Relaxed structures: Fm-3m Al(110) on F-43m CuBr(110)

2 cells of Al(110) on 1 of CuBr(110), with [001] along [1-10]; the film is strained by +0.0% and +0.0% in the plane and +0.3% along its normal. The learned potential PET-MAD placed the film on the substrate, for up to three pairs of terminations. DFT then relaxed up to 6 Å on each side of the interface, with the rest of the substrate held and the rest of the film rigid, and the same atoms of each slab alone.

The interface (Al18Br12Cu12), relaxed in r2SCAN+rVV10:
42
Lattice="3.9765 0 0 0 5.6236 0 0 0 50.4" pbc="T T F"
Br 0.022 3.847 7.672
Cu 2.013 3.304 8.937
Cu 0.018 5.019 9.715
Br 2.004 1.003 9.816
Cu 1.993 2.685 11.496
Br 0.005 4.041 11.919
Cu 0 0 13.75
Br 1.988 1.406 13.75
Cu 1.988 2.812 15.738
Br 0 4.218 15.738
Cu 0 0 17.726
Br 1.988 1.406 17.726
Cu 1.988 2.812 19.715
Br 0 4.218 19.715
Cu 0 0 21.703
Br 1.988 1.406 21.703
Cu 1.988 2.812 23.691
Br 0 4.218 23.691
Br 1.823 1.283 25.561
Cu 3.611 5.33 25.849
Cu 2.361 3.119 26.988
Br 0.326 4.18 27.79
Br 2.369 1.307 29.142
Cu 3.516 5.275 30.601
Al 1.457 1.225 31.475
Al 1.449 4.007 31.587
Al 3.447 2.595 32.892
Al 3.432 5.451 32.992
Al 1.429 1.22 34.39
Al 1.441 4.019 34.368
Al 3.418 2.624 35.815
Al 3.417 5.422 35.815
Al 1.441 1.22 37.288
Al 1.441 4.032 37.288
Al 3.428 2.624 38.728
Al 3.428 5.435 38.728
Al 1.441 1.215 40.099
Al 1.441 4.027 40.099
Al 3.429 2.614 41.574
Al 3.429 5.426 41.574
Al 1.442 1.206 42.894
Al 1.442 4.018 42.894

The strained slab of Fm-3m Al(110) alone (Al18), relaxed in r2SCAN+rVV10:
18
Lattice="3.9765 0 0 0 5.6236 0 0 0 25.6" pbc="T T F"
Al 1.433 1.199 7.151
Al 1.433 4.011 7.151
Al 3.421 2.605 8.444
Al 3.421 5.417 8.444
Al 1.433 1.2 9.92
Al 1.433 4.012 9.92
Al 3.421 2.607 11.317
Al 3.421 5.419 11.317
Al 1.433 1.203 12.79
Al 1.433 4.015 12.79
Al 3.42 2.606 14.23
Al 3.42 5.418 14.23
Al 1.433 1.198 15.601
Al 1.433 4.009 15.601
Al 3.421 2.597 17.076
Al 3.421 5.408 17.076
Al 1.434 1.189 18.396
Al 1.434 4 18.396
